Relaxed crystal structures

K2CrF5 (P4/mmm), relaxed in r2SCAN+U:
{"group": "P4/mmm", "cell": {"a": 5.938, "c": 3.837}, "sites": [["K", "2e", 0, 0.5, 0.5], ["Cr", "1a", 0, 0, 0], ["F", "1b", 0, 0, 0.5], ["F", "4j", 0.2255, 0.2255, 0]]}

KCr2OF5 (P4/mmm), relaxed in r2SCAN+U:
{"group": "P4/mmm", "cell": {"a": 3.921, "c": 7.57}, "sites": [["K", "1c", 0.5, 0.5, 0], ["Cr", "2g", 0, 0, 0.2454], ["O", "1a", 0, 0, 0], ["F", "1b", 0, 0, 0.5], ["F", "4i", 0, 0.5, 0.2516]]}

KCrVF6 (Cmc21), relaxed in r2SCAN+U:
{"group": "Cmc2_1", "cell": {"a": 5.798, "b": 9.945, "c": 9.399}, "sites": [["K", "4a", 0, 0.0265, 0], ["Cr", "4a", 0, 0.3103, 0.3887], ["V", "4a", 0, 0.358, 0.1128], ["F", "4a", 0, 0.1835, 0.2339], ["F", "4a", 0, 0.4507, 0.528], ["F", "8b", 0.2245, 0.4066, 0.2776], ["F", "8b", 0.2375, 0.212, 0.4852]]}

KCrVF6 (P63mc), relaxed in r2SCAN+U:
{"group": "P6_3mc", "cell": {"a": 5.687, "c": 9.921}, "sites": [["K", "2b", "1/3", "2/3", 0.745], ["Cr", "2b", "1/3", "2/3", 0.1091], ["V", "2b", "1/3", "2/3", 0.3856], ["F", "6c", 0.1846, 0.8154, 0.2352], ["F", "6c", 0.4935, 0.5065, 0.001]]}

KPdCrF6 (R3), relaxed in r2SCAN+U:
{"group": "R3", "cell": {"a": 5.739, "c": 28.069}, "sites": [["K", "3a", 0, 0, 0.3813], ["K", "3a", 0, 0, 0.1355], ["Pd", "3a", 0, 0, 0.0061], ["Pd", "3a", 0, 0, 0.7654], ["Cr", "3a", 0, 0, 0.5172], ["Cr", "3a", 0, 0, 0.2586], ["F", "9b", 0.3226, 0.1743, 0.0556], ["F", "9b", 0.0309, 0.5019, 0.1421], ["F", "9b", 0.6742, 0.8516, 0.2181], ["F", "9b", 0.3038, 0.1335, 0.298]]}

KPdCrF6 (R-3m), relaxed in r2SCAN+U:
{"group": "R-3m", "cell": {"a": 5.694, "c": 28.621}, "sites": [["K", "6c", 0, 0, 0.2437], ["Pd", "6c", 0, 0, 0.1218], ["Cr", "6c", 0, 0, 0.3711], ["F", "9d", 0.5, 0, 0.5], ["F", "9e", 0.5, 0, 0], ["F", "18h", 0.1564, 0.8436, 0.5911]]}

KPdCrF6 (Cc), relaxed in r2SCAN+U:
{"group": "Cc", "cell": {"a": 11.274, "b": 6.066, "c": 7.401, "beta": 91.01}, "sites": [["K", "4a", 0, 0.0225, 0], ["Pd", "4a", 0.1455, 0.4866, 0.1865], ["Cr", "4a", 0.3336, 0.0114, 0.226], ["F", "4a", 0.1435, 0.3796, 0.4393], ["F", "4a", 0.1743, 0.0572, 0.7429], ["F", "4a", 0.2927, 0.3146, 0.1493], ["F", "4a", 0.3414, 0.0895, 0.4776], ["F", "4a", 0.3955, 0.2638, 0.779], ["F", "4a", 0.4933, 0.1441, 0.2189]]}
